Relaxed structures from a DFT study of Mg on Ga's site at the As core of the 30° Shockley partial in GaAs (F-43m)

They can include metastable forms and reference structures, such as a clean host or a free molecule. Learned potentials proposed many of the starting structures, and made any amorphous part.

The defect in the dipole's cell (As288Ga287Mg, charge +1), relaxed in r2SCAN:
576
Lattice="21.4436 -19.6645 0.9696 20.3312 19.6645 -0.8532 0 0 16.0337" pbc="T T T"
As 12.491 9.408 -0.37
Ga 28.722 10.224 -0.281
As 17.183 6.121 -0.197
As 24.148 6.121 -0.156
Ga 19.502 6.931 -0.16
Ga 26.455 6.935 -0.204
As 19.481 9.389 -0.172
As 26.424 9.386 -0.209
Ga 14.824 10.212 -0.243
Ga 21.797 10.201 -0.163
As 14.853 12.675 -0.211
Ga 24.214 3.668 -0.1
As 21.799 12.659 -0.126
Ga 17.182 13.485 -0.139
Ga 24.109 13.474 -0.15
As 24.131 15.929 -0.069
As 17.25 15.944 -0.047
Ga 19.58 16.776 -0.022
Ga 15.176 0.372 0.07
Ga 26.865 -2.858 0.235
As 12.963 -0.528 0.169
Ga 13.009 -2.936 0.33
As 31.644 -3.586 0.393
Ga 10.729 -6.299 0.485
Ga 31.624 -6.069 0.491
As 10.76 -3.897 0.504
As 8.39 -7.01 0.602
Ga 6.094 -2.9 0.729
Ga 33.998 -2.811 0.859
As 6.096 -0.43 0.902
Ga 3.874 0.448 0.989
As 41.222 -0.423 1.105
Ga 38.933 0.41 1.169
As 4.213 2.888 1.205
As 34.165 -0.37 1.291
Ga 6.584 3.683 1.257
As 6.636 6.143 1.366
Ga 34.491 3.747 1.512
As 34.53 6.188 1.546
Ga 8.98 6.937 1.546
As 11.414 2.779 1.639
Ga 11.327 10.253 1.609
As 32.192 2.991 1.682
As 13.678 6.117 1.703
Ga 29.909 6.995 1.678
As 29.892 9.432 1.7
As 9.556 -0.64 1.846
Ga 13.724 3.652 1.767
As 27.621 6.133 1.792
Ga 16.003 6.933 1.791
Ga 22.985 6.932 1.848
As 15.993 9.395 1.774
As 22.956 9.386 1.838
Ga 18.317 10.206 1.829
Ga 25.266 10.198 1.804
As 25.258 12.649 1.836
As 18.422 2.851 1.894
As 25.382 2.855 1.908
Ga 20.734 3.665 1.911
Ga 27.68 3.678 1.852
As 20.673 6.12 1.853
As 18.334 12.666 1.869
Ga 20.653 13.483 1.888
As 23.223 -0.42 2.043
As 30.046 -0.41 1.954
Ga 25.523 0.402 2.006
As 20.705 15.941 1.978
Ga 23.02 16.773 1.961
As 16.296 -0.421 2.115
Ga 11.773 0.354 2.067
Ga 18.584 0.401 2.07
As 18.73 -16.79 2.215
Ga 21.042 -15.957 2.176
As 21.048 -3.686 2.188
Ga 16.414 -2.874 2.224
Ga 23.36 -2.872 2.19
As 21.111 -13.502 2.256
Ga 16.502 -12.671 2.318
Ga 23.433 -12.684 2.261
As 16.508 -10.222 2.342
As 23.455 -10.227 2.291
Ga 18.817 -9.407 2.296
Ga 25.781 -9.414 2.331
As 18.795 -6.954 2.277
As 25.772 -6.956 2.305
Ga 21.107 -6.14 2.259
As 14.134 -3.741 2.333
As 28.055 -3.677 2.282
Ga 30.375 -2.823 2.32
Ga 14.168 -6.181 2.371
Ga 28.096 -6.134 2.375
Ga 9.556 -3.026 2.442
Ga 32.171 0.652 2.387
As 30.446 -10.251 2.478
Ga 11.879 -9.444 2.477
As 11.865 -7.006 2.506
As 32.792 -6.934 2.53
Ga 7.23 -6.206 2.621
As 7.245 -3.766 2.679
Ga 35.132 -6.153 2.751
As 35.19 -3.693 2.844
Ga 7.475 0.402 2.777
Ga 37.543 -2.893 2.934
As 2.811 -0.425 2.994
Ga 0.535 0.422 3.049
As 37.789 -0.438 3.155
Ga 35.505 0.365 3.259
As 7.787 2.823 3.255
As 35.617 2.853 3.47
Ga 10.172 3.571 3.571
As 10.159 6.064 3.575
Ga 33.382 6.987 3.571
As 12.49 9.4 3.638
Ga 31.086 3.845 3.696
As 31.052 6.259 3.687
Ga 12.487 6.921 3.682
Ga 28.737 10.223 3.725
As 14.918 2.844 3.823
As 28.843 2.86 3.844
As 17.182 6.119 3.813
As 24.156 6.124 3.85
Ga 19.502 6.932 3.849
Ga 26.462 6.947 3.801
As 19.484 9.391 3.835
As 26.431 9.398 3.798
Ga 14.82 10.213 3.766
Ga 21.801 10.206 3.845
As 14.843 12.679 3.8
As 21.915 2.852 3.926
Ga 17.242 3.661 3.88
Ga 24.217 3.67 3.906
As 21.813 12.665 3.881
Ga 17.173 13.483 3.875
Ga 24.127 13.485 3.857
As 24.178 15.945 3.933
Ga 22.069 0.401 4.04
Ga 28.917 0.379 3.979
As 17.231 15.943 3.974
Ga 19.558 16.772 3.994
As 19.779 -0.421 4.061
As 26.631 -0.421 4.054
Ga 15.059 0.398 4.079
As 22.181 -16.781 4.178
Ga 17.578 -15.965 4.234
Ga 24.512 -15.95 4.185
As 17.588 -3.696 4.221
As 24.536 -3.69 4.217
Ga 19.887 -2.874 4.186
As 12.736 -0.446 4.197
As 17.644 -13.508 4.307
As 24.585 -13.495 4.271
Ga 19.954 -12.684 4.268
Ga 26.921 -12.685 4.328
As 19.972 -10.228 4.297
As 26.953 -10.222 4.349
Ga 22.288 -9.411 4.291
As 22.272 -6.956 4.272
Ga 17.64 -6.148 4.286
Ga 24.592 -6.145 4.294
Ga 12.948 -2.893 4.308
Ga 26.853 -2.865 4.251
As 13.054 -10.245 4.449
Ga 15.357 -9.425 4.363
As 15.34 -6.982 4.356
As 29.299 -6.929 4.405
As 31.66 -3.583 4.398
Ga 29.286 -9.403 4.455
Ga 10.678 -6.15 4.501
Ga 31.63 -6.068 4.496
As 10.644 -3.677 4.524
As 8.385 -6.996 4.611
Ga 6.169 -2.906 4.729
As 6.398 -0.441 4.842
Ga 34.038 -2.849 4.853
Ga 32.254 0.647 4.87
Ga 4.082 0.418 4.95
As 41.145 -0.426 5.142
Ga 38.86 0.414 5.215
As 4.248 2.876 5.203
As 34.379 -0.436 5.287
Ga 6.602 3.677 5.256
As 6.647 6.139 5.362
Ga 34.511 3.751 5.491
Ga 8.99 6.925 5.543
As 32.229 2.972 5.647
As 34.538 6.19 5.556
Ga 11.326 10.252 5.615
As 11.38 2.782 5.689
As 13.671 6.108 5.719
Ga 29.905 7.005 5.716
As 29.892 9.441 5.721
Ga 13.719 3.64 5.796
Ga 27.672 3.684 5.831
As 27.617 6.139 5.8
Ga 16.001 6.928 5.801
As 15.993 9.391 5.78
As 22.957 9.387 5.845
Ga 18.318 10.203 5.836
Ga 25.267 10.197 5.813
As 30.243 -0.353 5.95
As 18.436 2.854 5.904
As 25.376 2.856 5.917
Ga 20.745 3.667 5.919
As 20.677 6.122 5.859
Ga 22.989 6.933 5.853
As 25.257 12.648 5.85
As 18.339 12.663 5.873
Ga 20.659 13.484 5.892
Ga 18.6 0.403 6.034
Ga 25.49 0.402 6.046
As 20.717 15.943 5.975
Ga 23.034 16.78 5.954
As 16.312 -0.426 6.051
As 23.203 -0.423 6.071
As 18.715 -16.788 6.229
Ga 21.03 -15.954 6.19
As 21.05 -3.689 6.205
Ga 16.417 -2.878 6.211
Ga 23.359 -2.874 6.203
As 21.104 -13.499 6.267
Ga 16.51 -12.673 6.327
Ga 23.425 -12.675 6.272
As 23.455 -10.219 6.3
Ga 18.82 -9.409 6.308
Ga 25.781 -9.405 6.341
As 18.798 -6.957 6.293
As 25.78 -6.945 6.312
Ga 21.108 -6.142 6.272
As 14.127 -3.719 6.292
As 28.077 -3.655 6.286
Ga 30.403 -2.786 6.318
Ga 11.628 0.379 6.25
As 16.513 -10.227 6.359
Ga 14.169 -6.169 6.354
Ga 28.106 -6.116 6.38
As 30.45 -10.259 6.479
Ga 11.881 -9.446 6.454
As 11.87 -7.008 6.452
As 32.788 -6.934 6.54
Ga 7.23 -6.212 6.64
Ga 9.529 -3.011 6.642
As 7.227 -3.773 6.724
Ga 35.127 -6.153 6.77
As 35.174 -3.691 6.879
As 2.87 -0.416 6.928
Ga 37.522 -2.882 6.956
Ga 0.582 0.422 7.003
Ga 7.353 0.436 6.961
As 37.703 -0.421 7.213
As 9.521 -0.614 7.257
Ga 35.407 0.441 7.348
As 7.76 2.857 7.285
As 35.599 2.898 7.491
Ga 10.159 3.601 7.618
As 10.152 6.085 7.589
Ga 33.374 6.995 7.578
As 12.492 9.407 7.645
Ga 31.088 3.729 7.683
As 31.072 6.18 7.686
Ga 12.486 6.93 7.695
Ga 28.725 10.227 7.736
As 14.946 2.849 7.835
As 28.815 2.885 7.843
As 17.191 6.13 7.822
Ga 26.457 6.938 7.813
As 19.486 9.395 7.845
As 26.427 9.39 7.808
Ga 14.825 10.211 7.774
As 14.853 12.675 7.805
Ga 29.003 0.44 7.915
As 21.913 2.852 7.939
Ga 17.257 3.676 7.888
Ga 24.217 3.671 7.916
As 24.15 6.124 7.861
Ga 19.51 6.938 7.857
Ga 21.802 10.206 7.853
As 21.805 12.663 7.891
Ga 17.183 13.484 7.878
Ga 24.116 13.479 7.867
As 24.141 15.935 7.945
As 26.703 -0.408 8.033
As 17.251 15.943 7.97
Ga 19.581 16.776 7.995
As 12.976 -0.459 8.119
As 19.74 -0.418 8.071
Ga 15.221 0.408 8.056
Ga 22.035 0.398 8.056
As 22.192 -16.782 8.176
Ga 24.523 -15.953 8.181
As 17.571 -3.69 8.228
As 24.547 -3.683 8.226
Ga 19.874 -2.871 8.193
Ga 17.578 -15.961 8.252
As 17.644 -13.505 8.322
As 24.59 -13.498 8.269
Ga 19.954 -12.682 8.281
Ga 26.925 -12.692 8.329
As 19.976 -10.227 8.309
Ga 22.292 -9.409 8.303
As 22.279 -6.953 8.282
Ga 17.627 -6.144 8.294
Ga 24.599 -6.139 8.302
Ga 12.997 -2.919 8.308
Ga 26.866 -2.857 8.253
As 26.954 -10.226 8.353
Ga 15.345 -9.419 8.368
As 15.322 -6.97 8.358
As 29.294 -6.928 8.409
As 31.643 -3.584 8.409
As 13.032 -10.221 8.461
Ga 29.284 -9.4 8.452
Ga 10.736 -6.299 8.501
Ga 31.624 -6.067 8.505
As 10.762 -3.891 8.514
As 8.396 -7.004 8.62
Ga 6.107 -2.896 8.747
Ga 33.997 -2.811 8.875
As 6.151 -0.423 8.897
Ga 3.912 0.445 8.994
As 41.223 -0.424 9.124
Ga 38.934 0.41 9.187
As 4.222 2.889 9.219
As 34.163 -0.37 9.308
Ga 6.587 3.69 9.283
As 6.638 6.151 9.378
Ga 34.49 3.747 9.529
Ga 8.978 6.959 9.546
As 34.53 6.188 9.565
Ga 11.328 10.259 9.622
As 11.424 2.809 9.679
As 32.192 2.992 9.7
As 13.686 6.131 9.723
Ga 29.91 6.999 9.695
As 29.893 9.438 9.718
As 9.606 -0.611 9.784
Ga 13.739 3.669 9.8
As 27.622 6.136 9.809
Ga 16.011 6.942 9.811
As 15.998 9.402 9.791
Ga 18.321 10.211 9.846
Ga 25.27 10.204 9.821
As 18.431 2.857 9.918
As 25.382 2.857 9.926
Ga 20.741 3.67 9.93
Ga 27.68 3.68 9.869
As 20.677 6.124 9.87
Ga 22.989 6.936 9.865
As 22.96 9.391 9.854
As 18.338 12.67 9.885
As 25.265 12.657 9.853
Ga 20.657 13.486 9.905
As 30.045 -0.409 9.972
Ga 25.522 0.403 10.026
As 20.711 15.945 9.993
Ga 23.028 16.776 9.976
As 16.306 -0.418 10.106
As 23.222 -0.419 10.063
Ga 11.814 0.387 10.067
Ga 18.591 0.405 10.071
As 18.731 -16.791 10.233
Ga 21.043 -15.957 10.194
As 21.048 -3.685 10.208
Ga 16.414 -2.872 10.231
Ga 23.36 -2.871 10.208
As 21.111 -13.502 10.275
Ga 16.503 -12.671 10.337
Ga 23.433 -12.683 10.28
As 23.456 -10.226 10.309
Ga 18.817 -9.406 10.314
Ga 25.781 -9.413 10.348
As 18.796 -6.954 10.297
As 25.772 -6.955 10.322
Ga 21.108 -6.139 10.277
As 14.127 -3.72 10.322
As 28.055 -3.677 10.3
Ga 30.375 -2.822 10.337
As 16.509 -10.222 10.362
Ga 14.165 -6.166 10.371
Ga 28.097 -6.133 10.391
Ga 32.17 0.652 10.404
As 30.445 -10.236 10.482
Ga 11.878 -9.432 10.497
As 11.863 -6.989 10.531
As 32.793 -6.929 10.544
Ga 9.569 -2.995 10.451
Ga 7.238 -6.195 10.639
As 7.259 -3.751 10.696
Ga 35.133 -6.151 10.767
Ga 7.517 0.426 10.78
As 35.19 -3.691 10.86
Ga 37.543 -2.892 10.95
As 2.835 -0.423 11.001
Ga 0.552 0.422 11.059
As 37.789 -0.438 11.172
Ga 35.504 0.365 11.276
As 7.806 2.847 11.27
As 35.618 2.854 11.487
Ga 10.18 3.657 11.594
As 10.152 6.125 11.568
Ga 33.381 6.992 11.587
Ga 31.086 3.847 11.713
As 31.052 6.261 11.703
Ga 12.491 6.943 11.699
As 12.494 9.418 11.653
Ga 28.739 10.232 11.742
As 14.922 2.851 11.847
As 17.186 6.127 11.832
Ga 26.464 6.951 11.818
As 26.433 9.403 11.815
Ga 14.825 10.223 11.783
As 14.846 12.687 11.816
As 21.914 2.853 11.946
As 28.843 2.861 11.862
Ga 17.239 3.668 11.9
Ga 24.217 3.67 11.924
As 24.157 6.126 11.867
Ga 19.505 6.937 11.866
As 19.487 9.395 11.853
Ga 21.803 10.209 11.862
As 21.815 12.669 11.898
Ga 17.176 13.488 11.891
Ga 24.13 13.489 11.874
As 24.183 15.949 11.95
Ga 28.916 0.379 11.997
As 17.234 15.946 11.99
Ga 19.561 16.774 12.008
As 12.787 -0.427 12.146
As 19.765 -0.417 12.079
As 26.63 -0.421 12.073
Ga 15.069 0.393 12.064
Ga 22.059 0.401 12.058
As 22.186 -16.782 12.193
Ga 24.517 -15.951 12.2
As 17.579 -3.69 12.237
As 24.535 -3.69 12.236
Ga 19.879 -2.87 12.202
Ga 17.578 -15.964 12.252
As 17.645 -13.507 12.325
As 24.589 -13.496 12.287
Ga 19.955 -12.683 12.286
Ga 26.925 -12.685 12.347
As 19.972 -10.226 12.315
Ga 22.289 -9.41 12.309
As 22.272 -6.955 12.29
Ga 17.635 -6.142 12.301
Ga 24.593 -6.145 12.312
Ga 12.957 -2.853 12.298
Ga 26.853 -2.866 12.269
As 26.955 -10.222 12.366
Ga 15.354 -9.413 12.377
As 15.332 -6.967 12.365
As 29.3 -6.928 12.421
As 31.661 -3.582 12.414
As 13.052 -10.238 12.466
Ga 29.288 -9.401 12.469
Ga 10.674 -6.107 12.523
Ga 31.631 -6.066 12.513
As 8.389 -6.985 12.629
As 10.642 -3.625 12.556
Ga 6.175 -2.897 12.747
Ga 34.039 -2.848 12.87
As 6.421 -0.435 12.851
Ga 32.254 0.648 12.887
Ga 4.099 0.418 12.963
As 41.152 -0.424 13.15
Ga 38.864 0.414 13.228
As 4.25 2.876 13.218
As 34.379 -0.435 13.304
Ga 6.605 3.671 13.28
As 6.651 6.137 13.379
Ga 34.511 3.752 13.507
As 11.344 2.872 13.631
As 34.538 6.192 13.571
Ga 8.991 6.937 13.561
Ga 11.327 10.257 13.633
As 32.229 2.973 13.663
As 13.681 6.13 13.732
Ga 29.904 7.007 13.733
As 29.891 9.443 13.737
Ga 13.674 3.665 13.793
Ga 27.672 3.684 13.847
As 27.617 6.14 13.817
Ga 16.004 6.942 13.818
As 15.997 9.402 13.797
Ga 25.264 10.194 13.83
As 18.428 2.852 13.922
As 25.375 2.856 13.935
Ga 20.738 3.665 13.938
As 20.675 6.12 13.877
Ga 22.986 6.931 13.87
As 22.955 9.385 13.862
Ga 18.321 10.209 13.853
As 25.251 12.643 13.868
As 18.341 12.668 13.889
Ga 20.66 13.486 13.908
As 30.243 -0.353 13.967
As 20.717 15.945 13.991
Ga 23.034 16.781 13.97
As 16.288 -0.42 14.075
As 23.195 -0.422 14.089
Ga 18.577 0.399 14.056
Ga 25.485 0.401 14.063
As 18.717 -16.788 14.245
Ga 21.033 -15.954 14.205
As 21.043 -3.686 14.221
Ga 16.402 -2.871 14.228
Ga 23.354 -2.874 14.22
As 21.107 -13.499 14.284
Ga 16.508 -12.667 14.343
Ga 23.429 -12.676 14.289
As 23.457 -10.219 14.317
Ga 18.818 -9.404 14.325
As 18.792 -6.952 14.31
As 25.781 -6.946 14.33
Ga 21.104 -6.14 14.288
As 14.111 -3.705 14.305
As 28.078 -3.658 14.304
Ga 30.404 -2.787 14.336
Mg 11.581 0.402 14.257
As 16.51 -10.219 14.373
Ga 25.784 -9.406 14.359
Ga 14.163 -6.151 14.367
Ga 28.108 -6.12 14.399
As 30.449 -10.251 14.498
Ga 11.878 -9.436 14.468
As 11.865 -6.995 14.466
As 32.789 -6.93 14.557
Ga 7.222 -6.215 14.657
As 7.216 -3.782 14.743
Ga 9.501 -2.97 14.7
Ga 35.128 -6.15 14.788
As 35.175 -3.689 14.896
As 2.869 -0.415 14.939
Ga 37.523 -2.881 14.972
Ga 0.581 0.422 15.015
Ga 7.326 0.399 15.015
As 37.705 -0.42 15.227
As 7.749 2.836 15.303
As 9.464 -0.612 15.396
Ga 35.409 0.441 15.363
As 35.6 2.899 15.506
Ga 10.149 3.613 15.585
As 10.144 6.095 15.614
Ga 33.374 6.995 15.592
Ga 31.088 3.729 15.699
As 31.072 6.18 15.701
Ga 12.481 6.931 15.708
As 14.916 2.826 15.834
Ga 29.002 0.44 15.931
As 28.815 2.884 15.859
Ga 17.227 3.662 15.898
As 26.703 -0.409 16.048
As 21.909 2.85 15.955
As 19.725 -0.417 16.093
Ga 22.025 0.396 16.075
As 22.192 -16.782 16.192
Ga 24.523 -15.954 16.196
As 17.561 -3.686 16.245
As 24.545 -3.683 16.241
Ga 19.865 -2.869 16.211
Ga 17.578 -15.96 16.267
As 17.643 -13.503 16.336
As 24.593 -13.499 16.286
Ga 19.955 -12.682 16.296
Ga 26.93 -12.696 16.347
As 19.975 -10.226 16.324
Ga 22.292 -9.409 16.318
As 22.278 -6.953 16.297
Ga 17.621 -6.139 16.312
Ga 24.598 -6.139 16.318
As 26.955 -10.23 16.372
Ga 15.342 -9.412 16.384
As 15.315 -6.962 16.373
As 29.296 -6.932 16.431
As 13.031 -10.221 16.472
Ga 29.287 -9.407 16.477
